Relaxed point defects in Pb5Te4Se (R-3m)

Each is one defect in a periodic cell, named by the atoms that it adds and removes. Nearby atoms may have rearranged, and its site needn't be the most stable one. Unless it was free, the lattice is the bulk crystal's, which may come from another functional.

One Se vacancy (Pb35Se6Te28, charge +2), relaxed in r2SCAN:
69
Lattice="-9.141 -7.9163 0 2.2853 -11.8745 0 0 -2.6388 18.6469" pbc="T T T"
Pb -4.544 -15.81 0.002
Pb -6.871 -11.863 0.015
Pb -4.57 -7.933 0.019
Te -6.861 -14.531 1.89
Te -2.281 -14.508 1.903
Te -4.569 -10.562 1.913
Te 0.016 -10.566 1.901
Te -6.854 -6.592 1.896
Te -2.296 -6.595 1.904
Te -0.002 -2.641 1.907
Pb -4.632 -13.255 3.736
Pb -6.876 -9.167 3.732
Pb -2.222 -9.248 3.733
Pb -6.857 -17.151 3.838
Pb 0.029 -13.214 3.806
Pb -0.037 -5.313 3.803
Pb -4.567 -5.238 3.808
Te -6.86 -19.783 5.741
Te -4.587 -15.834 5.738
Te -6.859 -11.886 5.737
Te -2.294 -11.872 5.719
Te -4.581 -7.916 5.735
Te -0.002 -7.924 5.732
Te -2.28 -3.958 5.725
Pb -4.416 -18.583 7.544
Pb -0.194 -10.668 7.531
Pb -2.305 -14.574 7.642
Pb -6.849 -14.31 7.554
Pb -2.237 -6.577 7.643
Pb -0.032 -2.605 7.638
Pb -4.569 -10.555 7.687
Se -4.555 -13.182 9.318
Se -0.013 -13.211 9.326
Se -6.838 -9.26 9.319
Se -2.309 -9.246 9.328
Se -4.543 -5.272 9.32
Se -0.011 -5.262 9.328
Pb -6.812 -11.912 11.008
Pb -2.256 -11.821 11.004
Pb -4.602 -7.942 11.003
Pb -2.284 -3.961 10.958
Pb -6.855 -19.998 11.091
Pb -4.368 -15.725 11.113
Pb -0.147 -7.806 11.106
Te -4.567 -18.468 12.915
Te -6.848 -14.522 12.909
Te -2.277 -14.522 12.927
Te -4.569 -10.558 12.924
Te 0.022 -10.556 12.908
Te -2.27 -6.599 12.913
Te 0.009 -2.633 12.907
Pb -6.847 -17.156 14.811
Pb -4.593 -13.179 14.841
Pb -2.283 -9.278 14.841
Pb -6.817 -9.206 14.84
Pb -2.344 -17.144 14.919
Pb 0.064 -13.136 14.909
Pb 0.03 -5.349 14.918
Te 0.004 -15.831 16.734
Te -6.852 -11.877 16.744
Te -2.287 -11.883 16.74
Te -4.558 -7.924 16.744
Te -6.848 -19.779 16.756
Te -4.585 -15.83 16.75
Te 0.001 -7.926 16.751
Pb -2.282 -14.514 18.644
Pb -9.123 -10.569 18.635
Pb -0.025 -10.583 18.644
Pb -2.279 -6.587 18.626

One Se vacancy (Pb35Se6Te28, charge -2), relaxed in r2SCAN:
69
Lattice="-9.141 -7.9163 0 2.2853 -11.8745 0 0 -2.6388 18.6469" pbc="T T T"
Pb -4.559 -15.853 0.015
Pb -2.28 -11.877 0.002
Pb 2.254 -11.896 0.029
Pb -4.562 -7.915 0.025
Te -6.854 -14.5 1.902
Te -2.279 -14.503 1.929
Te -4.565 -10.552 1.931
Te -0.004 -10.557 1.929
Te -6.857 -6.597 1.903
Te -2.28 -6.601 1.928
Te 0.014 -2.665 1.923
Pb -6.844 -17.114 3.846
Pb 0.003 -13.192 3.798
Pb -4.566 -13.255 3.936
Pb -6.843 -9.316 3.893
Pb -2.323 -9.202 3.907
Pb -4.64 -5.316 3.883
Pb 0.025 -5.299 3.856
Te -6.872 -19.763 5.747
Te -6.855 -11.862 5.741
Te -4.58 -7.903 5.747
Te -2.286 -3.96 5.718
Te -4.606 -15.86 5.792
Te -2.232 -11.882 5.76
Te 0.038 -7.927 5.802
Pb -2.304 -14.549 7.648
Pb -4.533 -10.587 7.621
Pb -2.355 -6.604 7.635
Pb -0.019 -2.637 7.617
Pb 0.142 -10.521 7.756
Pb -4.827 -18.555 7.92
Pb -6.943 -14.688 7.987
Se -2.302 -17.166 9.336
Se -4.542 -13.157 9.32
Se -0.023 -13.232 9.326
Se -6.821 -9.313 9.323
Se -2.263 -9.227 9.31
Se -0.033 -5.204 9.323
Pb -6.757 -19.617 10.66
Pb 0.266 -7.831 10.731
Pb -4.729 -15.88 10.877
Pb -6.826 -11.88 11.033
Pb -2.261 -11.842 11.001
Pb -4.497 -7.911 11.014
Pb -2.316 -3.93 11.025
Te -4.603 -18.466 12.843
Te -6.833 -14.543 12.9
Te -2.331 -14.51 12.881
Te -4.567 -10.556 12.931
Te 0.041 -10.531 12.86
Te -2.272 -6.615 12.897
Te 0.006 -2.656 12.906
Pb -2.241 -17.185 14.737
Pb -0.002 -13.139 14.707
Pb -6.86 -17.196 14.803
Pb -4.562 -13.202 14.848
Pb -6.879 -9.22 14.792
Pb -2.21 -9.201 14.765
Pb -0.009 -5.203 14.752
Te -6.853 -19.809 16.746
Te -4.555 -15.837 16.721
Te 0.001 -15.842 16.715
Te -6.868 -11.857 16.724
Te -2.289 -11.888 16.72
Te -4.574 -7.918 16.719
Te 0.007 -7.922 16.742
Pb -6.818 -14.497 18.623
Pb -0.005 -10.542 18.636
Pb -2.29 -6.601 18.621

One Te vacancy (Pb35Se7Te27, charge +2), relaxed in r2SCAN:
69
Lattice="-9.141 -7.9163 0 2.2853 -11.8745 0 0 -2.6388 18.6469" pbc="T T T"
Pb -4.455 -15.77 0.134
Pb -0.08 -7.853 0.124
Pb -0.005 -0.118 0.115
Te -2.314 -14.554 1.875
Te -6.853 -14.496 1.92
Te -4.572 -10.552 1.912
Te -0.01 -10.566 1.918
Te -6.838 -6.603 1.93
Te -2.232 -6.607 1.855
Te -0.005 -2.582 1.857
Pb -6.859 -17.154 3.796
Pb -4.578 -13.169 3.811
Pb -2.305 -9.257 3.815
Pb -6.823 -9.224 3.819
Pb 0.054 -13.159 3.886
Pb -4.616 -5.266 3.892
Pb 0.008 -5.332 3.896
Te -6.869 -19.787 5.721
Te -4.579 -15.834 5.719
Te -6.856 -11.873 5.719
Te -2.275 -11.872 5.72
Te -4.566 -7.913 5.722
Te -0.007 -7.906 5.719
Te -2.292 -3.955 5.718
Pb -4.558 -18.445 7.643
Pb -2.307 -14.511 7.647
Pb -0.018 -10.585 7.64
Pb -2.287 -6.588 7.634
Pb 0.006 -2.641 7.634
Pb -6.885 -14.491 7.651
Pb -4.574 -10.561 7.657
Se -6.823 -17.142 9.32
Se -2.305 -17.147 9.321
Se -4.576 -13.188 9.326
Se -0.02 -13.171 9.325
Se -6.854 -9.27 9.323
Se -2.293 -9.238 9.324
Se 0.002 -5.26 9.319
Pb -4.632 -15.87 10.943
Pb -2.232 -11.892 10.943
Pb -6.857 -11.804 10.938
Pb -6.848 -19.784 11.016
Pb -4.54 -7.878 10.996
Pb -0.034 -7.929 10.992
Pb -2.263 -3.98 10.997
Te -4.558 -18.459 12.896
Te -0.021 -10.545 12.886
Te -2.278 -6.594 12.905
Te -0.003 -2.649 12.899
Te -6.852 -14.575 12.968
Te -2.237 -14.466 12.951
Te -4.629 -10.536 12.967
Pb -6.85 -17.036 14.715
Pb -0.115 -13.243 14.698
Pb -6.774 -9.288 14.706
Pb -2.287 -17.181 14.844
Pb -2.255 -9.21 14.848
Pb -0.021 -5.252 14.841
Pb -4.569 -13.19 14.899
Te -4.574 -15.855 16.736
Te 0.001 -15.807 16.729
Te -6.871 -11.865 16.733
Te -2.271 -11.872 16.737
Te -4.587 -7.911 16.728
Te 0.013 -7.92 16.733
Pb -6.832 -14.526 18.636
Pb -2.28 -14.479 18.631
Pb -4.595 -10.572 18.633
Pb -2.28 -6.596 18.58

One Pb vacancy (Pb34Se7Te28, charge -2), relaxed in r2SCAN:
69
Lattice="-9.141 -7.9163 0 2.2853 -11.8745 0 0 -2.6388 18.6469" pbc="T T T"
Te -6.854 -14.512 1.918
Te -2.279 -14.512 1.913
Te -4.572 -10.558 1.917
Te -0.011 -10.58 1.903
Te -6.848 -6.577 1.911
Te -2.283 -6.601 1.91
Te 0.012 -2.659 1.905
Pb -6.849 -17.15 3.821
Pb -4.558 -13.198 3.841
Pb -0.004 -13.19 3.822
Pb -6.857 -9.253 3.813
Pb -2.293 -9.246 3.836
Pb -4.583 -5.278 3.823
Pb -0.003 -5.285 3.827
Te -6.863 -19.789 5.746
Te -4.612 -15.874 5.7
Te -2.241 -11.884 5.717
Te -6.868 -11.826 5.707
Te -4.577 -7.899 5.736
Te -0.017 -7.934 5.745
Te -2.262 -3.96 5.747
Pb -4.604 -18.498 7.717
Pb -6.849 -14.575 7.679
Pb -2.249 -14.489 7.674
Pb 0.028 -10.581 7.717
Pb -4.64 -10.544 7.682
Pb -2.289 -6.601 7.663
Pb 0.006 -2.604 7.709
Se -6.845 -17.037 9.289
Se -0.113 -13.259 9.28
Se -4.574 -13.19 9.339
Se -6.763 -9.288 9.297
Se -2.266 -9.231 9.342
Se -4.583 -5.299 9.34
Se -0.004 -5.275 9.332
Pb -4.614 -15.873 10.996
Pb -2.239 -11.907 10.995
Pb -6.853 -11.832 10.994
Pb 0.02 -7.963 11.009
Pb -4.602 -7.918 10.997
Pb -2.247 -3.914 11.009
Te -4.555 -18.474 12.925
Te -6.848 -14.519 12.933
Te -2.276 -14.508 12.926
Te -4.575 -10.568 12.931
Te 0.018 -10.568 12.913
Te -2.275 -6.607 12.921
Te 0.002 -2.648 12.922
Pb -2.182 -9.271 14.749
Pb -6.853 -17.177 14.782
Pb -2.356 -17.221 14.763
Pb -4.57 -13.197 14.835
Pb 0.02 -13.186 14.778
Pb -6.866 -9.225 14.783
Pb -0.016 -5.183 14.757
Te -6.851 -19.798 16.747
Te -4.573 -15.837 16.744
Te -6.849 -11.875 16.747
Te 0.019 -15.819 16.771
Te -2.286 -11.88 16.75
Te -4.587 -7.92 16.757
Te 0.003 -7.947 16.767
Pb -4.556 -18.491 18.631
Pb -6.858 -14.521 18.627
Pb -2.273 -14.517 18.63
Pb 2.261 -14.526 18.636
Pb -4.567 -10.553 18.628
Pb 0.005 -10.533 18.639
Pb -2.288 -6.605 18.608

One interstitial Se atom (Pb35Se8Te28, charge -2), loosely relaxed in r2SCAN:
71
Lattice="-9.141 -7.9163 0 2.2853 -11.8745 0 0 -2.6388 18.6469" pbc="T T T"
Pb -6.836 -11.888 0.016
Pb -4.587 -7.936 0.018
Pb -2.276 -3.946 0.007
Te -2.347 -14.528 1.831
Te -0.032 -10.489 1.833
Te -6.933 -6.626 1.822
Te -2.28 -6.601 1.835
Te -0.011 -2.604 1.828
Te -6.834 -14.503 1.876
Te -4.56 -10.548 1.919
Pb -0.049 -13.203 3.7
Pb -4.629 -5.286 3.695
Pb -0.017 -5.279 3.74
Pb -6.918 -17.182 3.838
Pb -4.616 -13.218 3.846
Pb -6.933 -9.251 3.817
Pb -2.281 -9.221 3.819
Te -2.381 -3.932 5.346
Te -4.568 -15.923 5.642
Te 2.098 -11.934 5.582
Te -4.674 -7.942 5.636
Te -6.886 -11.864 5.7
Te -2.293 -11.817 5.692
Te -0.003 -7.748 5.674
Pb -2.264 -14.582 7.479
Pb -4.735 -18.625 7.597
Pb -4.595 -10.586 7.616
Pb -0.041 -10.427 7.625
Pb -2.49 -6.643 7.615
Pb -6.796 -14.485 7.651
Pb -0.138 -2.653 7.739
Se -2.38 -4.04 8.765
Se -2.77 -17.549 9.293
Se -6.869 -17.099 9.31
Se -4.453 -13.176 9.316
Se 0.097 -12.698 9.341
Se -6.908 -9.327 9.332
Se -2.311 -9.191 9.314
Se 0.485 -5.393 9.509
Pb -6.856 -19.698 11.012
Pb -4.562 -15.917 10.971
Pb -6.658 -11.958 11.022
Pb -2.216 -11.81 10.976
Pb -4.709 -7.984 10.994
Pb 0.083 -7.888 11.002
Pb -2.105 -3.99 11.498
Te -2.284 -14.497 12.898
Te -4.526 -18.422 12.992
Te -6.825 -14.542 12.99
Te 0.039 -10.552 12.986
Te -8.945 -10.447 13.007
Te -2.299 -6.723 12.968
Te -4.455 -10.56 13.068
Pb -2.27 -17.16 14.849
Pb -4.544 -13.19 14.848
Pb 0.056 -13.186 14.822
Pb 0.02 -5.29 14.844
Pb -6.838 -17.147 14.855
Pb -2.249 -9.279 14.899
Pb -6.752 -9.23 14.882
Te -6.847 -19.797 16.722
Te -0.004 -15.824 16.719
Te -6.856 -11.87 16.735
Te -4.556 -15.834 16.753
Te -2.267 -11.9 16.778
Te -4.524 -7.895 16.789
Te 0.046 -7.868 16.766
Pb -4.579 -18.489 18.634
Pb -2.306 -14.516 18.641
Pb 2.262 -14.508 18.618
Pb 0.019 -10.56 18.628

One interstitial Se atom (Pb35Se8Te28, charge -1, atomic moments summing to 0.6 μB), relaxed in r2SCAN:
71
Lattice="-9.141 -7.9163 0 2.2853 -11.8745 0 0 -2.6388 18.6469" pbc="T T T"
Pb -4.582 -15.834 -0.001
Pb -6.861 -11.888 0.01
Pb -2.301 -3.943 -0.002
Te -0.024 -10.449 1.821
Te -6.951 -6.639 1.826
Te -0.013 -2.622 1.847
Te -6.824 -14.505 1.9
Te -2.329 -14.507 1.855
Te -4.563 -10.547 1.92
Te -2.293 -6.586 1.851
Pb -0.01 -13.061 3.708
Pb -4.706 -5.332 3.699
Pb -6.921 -17.186 3.808
Pb -4.589 -13.198 3.811
Pb -6.94 -9.269 3.796
Pb -2.309 -9.192 3.761
Pb -0.01 -5.296 3.762
Te -2.427 -3.867 5.163
Te -6.944 -19.823 5.671
Te -4.607 -15.886 5.687
Te -6.874 -11.87 5.729
Te -2.276 -11.784 5.7
Te -4.663 -7.941 5.674
Te -0.007 -7.817 5.719
Pb -2.442 -14.433 7.477
Pb -2.449 -6.921 7.632
Pb -4.621 -18.528 7.709
Pb -6.868 -14.494 7.681
Pb -4.592 -10.595 7.691
Pb -0.006 -10.526 7.711
Pb 0.108 -2.552 7.763
Se -2.305 -4.083 8.035
Se -6.86 -17.113 9.344
Se -4.497 -13.181 9.36
Se 0.11 -12.873 9.439
Se -6.799 -9.257 9.414
Se -2.27 -9.312 9.409
Se -4.874 -5.571 9.44
Se 0.368 -5.319 9.558
Pb -4.548 -15.939 11.037
Pb -2.177 -3.993 11.012
Pb -6.88 -19.718 11.072
Pb -6.727 -11.943 11.091
Pb -2.229 -11.888 11.061
Pb -4.635 -7.945 11.093
Pb 0.081 -7.887 11.064
Te -2.238 -14.557 12.901
Te -2.258 -6.584 12.924
Te 0.03 -2.628 12.911
Te -4.532 -18.45 13.036
Te -6.823 -14.539 13.016
Te 0.037 -10.537 13.005
Te -4.474 -10.575 13.079
Pb -4.52 -13.209 14.844
Pb 0.022 -13.207 14.823
Pb -0.001 -5.273 14.814
Pb -6.844 -17.153 14.889
Pb -2.267 -17.155 14.854
Pb -6.832 -9.276 14.858
Pb -2.279 -9.231 14.868
Te -6.852 -19.805 16.733
Te -0.006 -15.819 16.738
Te -6.846 -11.885 16.744
Te -4.548 -15.837 16.772
Te -2.255 -11.859 16.759
Te -4.573 -7.921 16.762
Te 0.025 -7.859 16.772
Pb -2.31 -14.514 18.635
Pb 2.258 -14.527 18.598
Pb -4.593 -10.575 18.633
Pb 0.008 -10.512 18.602

One interstitial Te atom (Pb35Se7Te29, charge -2), relaxed in r2SCAN:
71
Lattice="-9.141 -7.9163 0 2.2853 -11.8745 0 0 -2.6388 18.6469" pbc="T T T"
Pb -6.845 -11.885 0.01
Pb -4.597 -7.931 0.018
Te -2.365 -14.537 1.831
Te -0.05 -10.479 1.821
Te -6.949 -6.636 1.818
Te -2.284 -6.601 1.821
Te -0.015 -2.602 1.823
Te -6.837 -14.502 1.877
Te -4.563 -10.554 1.925
Pb -0.057 -13.207 3.681
Pb -4.632 -5.292 3.682
Pb -0.035 -5.261 3.739
Pb -6.937 -17.182 3.797
Pb -4.62 -13.207 3.815
Pb -6.944 -9.255 3.798
Pb -2.29 -9.189 3.786
Te -2.398 -3.928 5.321
Te -4.592 -15.964 5.613
Te 2.083 -11.91 5.555
Te -4.704 -7.957 5.619
Te -6.883 -11.867 5.687
Te -2.293 -11.772 5.658
Te 0.001 -7.743 5.657
Pb -2.39 -14.485 7.342
Pb -2.477 -6.795 7.547
Pb -4.75 -18.609 7.57
Pb -6.782 -14.481 7.644
Pb -4.593 -10.583 7.612
Pb -0.031 -10.411 7.617
Pb -0.016 -2.551 7.677
Te -2.406 -4.031 8.813
Se -6.863 -17.084 9.304
Se -4.422 -13.191 9.301
Se -6.89 -9.355 9.349
Se -2.318 -9.209 9.318
Se -5.1 -5.737 9.327
Se 0.137 -12.642 9.361
Se 0.534 -5.417 9.503
Pb -6.834 -19.67 11.032
Pb -4.547 -15.922 10.965
Pb -6.648 -11.949 11.03
Pb -2.183 -11.82 10.985
Pb -4.697 -8.001 11.028
Pb 0.112 -7.874 11.009
Pb -2.133 -3.992 11.74
Te -2.324 -14.474 12.936
Te -4.507 -18.415 13.025
Te -6.83 -14.553 13.009
Te 0.047 -10.559 12.999
Te -8.898 -10.422 13.017
Te -2.302 -6.788 13.001
Te -4.445 -10.587 13.095
Pb 0.069 -13.168 14.839
Pb -2.268 -17.168 14.874
Pb -6.834 -17.145 14.86
Pb -4.56 -13.185 14.875
Pb -2.245 -9.301 14.917
Pb -6.731 -9.222 14.885
Pb 0.03 -5.297 14.854
Te -6.845 -19.804 16.724
Te -0.003 -15.826 16.715
Te -6.866 -11.87 16.738
Te -4.561 -15.847 16.76
Te -2.265 -11.918 16.784
Te -4.52 -7.905 16.798
Te 0.046 -7.863 16.763
Pb -4.587 -18.488 18.633
Pb -2.309 -14.528 18.628
Pb 2.253 -14.505 18.611
Pb 0.02 -10.559 18.619
Pb -2.272 -6.575 18.641

One interstitial Te atom (Pb35Se7Te29, charge -1, atomic moments summing to 0.6 μB), loosely relaxed in r2SCAN:
71
Lattice="-9.141 -7.9163 0 2.2853 -11.8745 0 0 -2.6388 18.6469" pbc="T T T"
Pb -6.878 -11.871 -0.002
Te -2.359 -14.509 1.844
Te -0.051 -10.424 1.795
Te -7.002 -6.657 1.792
Te -0.044 -2.632 1.835
Te -6.837 -14.485 1.894
Te -4.573 -10.555 1.916
Te -2.31 -6.595 1.853
Pb -0.026 -13.02 3.677
Pb -4.781 -5.37 3.673
Pb -6.931 -17.145 3.753
Pb -4.574 -13.183 3.805
Pb -6.959 -9.28 3.757
Pb -2.319 -9.196 3.755
Pb -0.06 -5.283 3.774
Te -2.529 -3.849 5.035
Te -6.953 -19.78 5.621
Te -4.727 -7.978 5.64
Te -4.63 -15.895 5.684
Te -6.892 -11.867 5.745
Te -2.278 -11.805 5.711
Te -0.014 -7.833 5.715
Pb -2.448 -14.469 7.471
Pb -2.46 -7.117 7.555
Pb -4.607 -18.466 7.713
Pb -6.884 -14.476 7.715
Pb -4.574 -10.63 7.708
Pb 0.003 -10.547 7.729
Pb -8.848 -10.252 7.69
Te -2.072 -4.169 7.961
Se -6.865 -17.127 9.349
Se -2.588 -17.386 9.435
Se -4.489 -13.203 9.356
Se -2.252 -9.368 9.448
Se 0.112 -12.882 9.452
Se -6.708 -9.238 9.483
Se 0.419 -5.361 9.647
Pb -4.547 -15.934 11.043
Pb -6.884 -19.715 11.09
Pb -6.694 -11.924 11.119
Pb -2.207 -11.903 11.078
Pb -4.594 -7.91 11.108
Pb 0.112 -7.883 11.092
Pb -2.177 -3.974 11.111
Te -2.258 -14.572 12.928
Te 0.048 -2.624 12.93
Te -4.535 -18.457 13.034
Te 0.034 -10.563 13.026
Te -2.238 -6.586 12.962
Te -6.821 -14.536 13.053
Te -4.462 -10.553 13.089
Pb 0.026 -13.2 14.84
Pb 0.007 -5.27 14.825
Pb -2.28 -17.166 14.863
Pb -6.845 -17.148 14.89
Pb -4.525 -13.192 14.861
Pb -6.825 -9.259 14.867
Pb -2.277 -9.233 14.889
Te -6.862 -19.807 16.734
Te -0.032 -15.84 16.735
Te -6.85 -11.878 16.749
Te -4.562 -15.833 16.769
Te -2.263 -11.864 16.769
Te -4.583 -7.931 16.771
Te 0.02 -7.849 16.771
Pb -4.6 -18.461 18.639
Pb -2.318 -14.526 18.623
Pb 2.225 -14.529 18.57
Pb -4.599 -10.568 18.624
Pb 0.002 -10.491 18.596
Pb -2.314 -6.585 18.642

One interstitial Pb atom (Pb36Se7Te28, charge +4), relaxed in r2SCAN:
71
Lattice="-9.141 -7.9163 0 2.2853 -11.8745 0 0 -2.6388 18.6469" pbc="T T T"
Pb -6.843 -11.852 0.029
Te -2.329 -14.473 1.829
Te -6.864 -6.636 1.804
Te -2.255 -6.598 1.819
Te -6.849 -14.518 1.887
Te -4.551 -10.506 1.914
Te 0.011 -10.531 1.876
Te -0.055 -2.646 1.881
Pb -4.595 -5.282 3.316
Pb -6.785 -17.256 3.725
Pb -0.138 -13.178 3.714
Pb -4.602 -13.147 3.723
Pb -6.966 -9.282 3.74
Pb -2.208 -9.148 3.748
Pb 0.026 -5.314 3.738
Te -4.64 -8.037 5.61
Te -2.231 -3.876 5.634
Te -6.957 -19.84 5.694
Te -4.601 -15.754 5.669
Te -2.321 -11.775 5.7
Te 0.112 -7.921 5.711
Te -6.854 -11.844 5.753
Pb -4.545 -5.329 6.766
Pb -0.014 -10.543 7.65
Pb -6.771 -14.471 7.694
Pb -4.657 -10.536 7.697
Pb 0.014 -2.742 7.699
Pb -5.052 -18.769 7.771
Pb -2.243 -13.984 7.784
Pb -1.808 -6.857 7.809
Se -6.898 -17.178 9.349
Se -4.552 -13.144 9.363
Se 0.008 -13.126 9.365
Se -6.919 -9.258 9.373
Se -2.23 -9.227 9.365
Se 0.058 -5.31 9.368
Se -2.279 -17.148 9.527
Pb -4.591 -15.839 11.033
Pb -4.548 -7.955 11.039
Pb -2.23 -3.913 11.042
Pb -6.865 -19.758 11.146
Pb -2.234 -11.894 11.146
Pb 0 -7.976 11.138
Pb -6.799 -11.874 11.162
Te -4.563 -18.465 12.921
Te -2.282 -14.529 12.913
Te -2.301 -6.587 12.924
Te -6.858 -14.505 12.964
Te -4.533 -10.551 12.972
Te 0.007 -10.544 12.994
Te 0.025 -2.641 12.955
Pb -2.317 -17.17 14.845
Pb -4.571 -13.213 14.839
Pb -0.012 -13.242 14.817
Pb -6.819 -9.254 14.84
Pb -0.013 -5.294 14.835
Pb -6.812 -17.168 14.863
Pb -2.267 -9.159 14.891
Te -6.861 -19.816 16.706
Te -0.028 -15.832 16.727
Te -6.869 -11.875 16.721
Te -2.274 -11.865 16.72
Te -4.576 -7.906 16.746
Te -4.57 -15.81 16.76
Te 0.033 -7.892 16.754
Pb -4.643 -18.48 18.547
Pb -4.571 -10.615 18.531
Pb 0.044 -10.58 18.537
Pb -0.048 -2.697 18.549
Pb -2.307 -14.445 18.58
Pb -2.266 -6.595 18.567

One interstitial Pb atom (Pb36Se7Te28, charge +2), relaxed in r2SCAN:
71
Lattice="-9.141 -7.9163 0 2.2853 -11.8745 0 0 -2.6388 18.6469" pbc="T T T"
Pb -4.565 -7.899 0.025
Te -6.829 -14.502 1.865
Te -2.276 -14.537 1.875
Te -4.574 -10.564 1.862
Te -0.028 -10.535 1.857
Te -6.885 -6.612 1.855
Te -2.275 -6.586 1.872
Te -0.001 -2.647 1.875
Pb -6.902 -17.146 3.636
Pb -4.519 -13.185 3.695
Pb -6.89 -9.284 3.689
Pb -2.338 -9.187 3.681
Pb -0.001 -13.177 3.782
Pb -4.603 -5.3 3.76
Pb -0.007 -5.307 3.792
Te -2.286 -3.947 5.53
Te -6.862 -19.767 5.637
Te -4.611 -15.847 5.639
Te -6.813 -11.882 5.668
Te -2.302 -11.836 5.687
Te -4.619 -7.959 5.675
Te 0.003 -7.936 5.658
Pb -2.733 -14.291 7.428
Pb -8.74 -10.309 7.468
Pb -2.329 -7.091 7.464
Pb -4.579 -18.414 7.642
Pb -6.93 -14.522 7.642
Pb 0.054 -10.602 7.638
Pb -4.594 -10.575 7.661
Pb -2.349 -3.943 8.581
Se -6.857 -17.147 9.325
Se -4.609 -13.188 9.309
Se -2.296 -9.284 9.317
Se -6.818 -9.231 9.319
Se -2.493 -17.304 9.386
Se 0.059 -12.975 9.387
Se 0.163 -5.356 9.359
Pb -6.862 -19.747 11.038
Pb -4.583 -15.892 11.034
Pb -2.245 -11.913 11.045
Pb 0.051 -7.896 11.023
Pb -6.883 -11.866 11.057
Pb -4.543 -7.91 11.054
Pb -2.224 -3.974 11.694
Te 0.003 -10.573 12.948
Te -4.531 -18.464 12.962
Te -6.873 -14.505 12.95
Te -2.316 -14.503 12.988
Te -4.55 -10.583 12.98
Te -2.274 -6.67 13.002
Te 0.064 -2.601 13.017
Pb -6.848 -17.157 14.832
Pb -2.331 -17.179 14.908
Pb -4.636 -13.16 14.901
Pb 0.009 -13.125 14.917
Pb -2.291 -9.335 14.908
Pb -6.763 -9.202 14.916
Pb 0.059 -5.303 14.923
Te -6.843 -19.786 16.748
Te -4.58 -15.839 16.75
Te -0.008 -15.83 16.737
Te 0.007 -7.92 16.74
Te -6.858 -11.855 16.774
Te -2.293 -11.893 16.777
Te -4.541 -7.919 16.774
Pb -4.571 -18.467 18.639
Pb -2.299 -14.573 18.612
Pb -6.885 -14.522 18.617
Pb 2.239 -14.516 18.628
Pb 0.02 -10.554 18.626
Pb -2.25 -6.564 18.611

One interstitial Pb atom (Pb36Se7Te28, charge +3, atomic moments summing to 0.7 μB), relaxed in r2SCAN:
71
Lattice="-9.141 -7.9163 0 2.2853 -11.8745 0 0 -2.6388 18.6469" pbc="T T T"
Pb -6.848 -11.866 0.008
Te -2.324 -14.483 1.842
Te -0.004 -10.537 1.848
Te -6.865 -6.63 1.816
Te -2.263 -6.595 1.837
Te -6.837 -14.525 1.878
Te -4.563 -10.512 1.887
Te -0.05 -2.648 1.864
Pb -4.598 -5.276 3.353
Pb -6.808 -17.237 3.709
Pb -4.602 -13.15 3.741
Pb -0.105 -13.187 3.705
Pb -6.937 -9.284 3.741
Pb -2.235 -9.16 3.746
Pb 0.021 -5.3 3.74
Te -4.67 -15.747 5.638
Te -4.629 -8.079 5.596
Te -2.18 -3.856 5.62
Te -6.94 -19.832 5.689
Te -2.303 -11.789 5.699
Te 0.096 -7.92 5.709
Te -6.853 -11.858 5.759
Pb -4.553 -5.32 6.796
Pb -0.007 -10.545 7.648
Pb -6.771 -14.484 7.679
Pb -4.647 -10.525 7.668
Pb 0 -2.73 7.681
Pb -5.035 -18.76 7.755
Pb -2.248 -13.999 7.772
Pb -1.825 -6.839 7.79
Se -6.887 -17.191 9.348
Se -4.547 -13.158 9.36
Se -0.005 -13.133 9.359
Se -6.898 -9.244 9.367
Se -2.227 -9.217 9.357
Se 0.032 -5.307 9.365
Se -2.27 -17.145 9.614
Pb -4.574 -15.835 11.038
Pb -4.553 -7.932 11.042
Pb -6.855 -19.766 11.14
Pb -6.8 -11.879 11.149
Pb -2.237 -11.887 11.142
Pb -0.001 -7.966 11.138
Pb -2.242 -3.934 11.06
Te -4.57 -18.47 12.936
Te -2.286 -14.517 12.929
Te -2.286 -6.589 12.936
Te -6.858 -14.498 12.964
Te -4.548 -10.565 12.968
Te 0.008 -10.549 12.981
Te 0.038 -2.639 12.963
Pb -2.313 -17.17 14.85
Pb -4.576 -13.205 14.843
Pb -0.004 -13.236 14.822
Pb -6.825 -9.251 14.844
Pb -0.001 -5.293 14.839
Pb -6.823 -17.153 14.867
Pb -2.272 -9.18 14.883
Te -6.857 -19.809 16.711
Te -0.024 -15.829 16.725
Te -6.865 -11.875 16.733
Te -2.274 -11.866 16.719
Te -4.573 -7.905 16.739
Te 0.013 -7.902 16.746
Te -4.573 -15.822 16.752
Pb -4.569 -10.603 18.543
Pb -4.628 -18.481 18.558
Pb -2.306 -14.449 18.582
Pb 0.046 -10.575 18.56
Pb -2.274 -6.591 18.574
Pb -0.054 -2.687 18.558
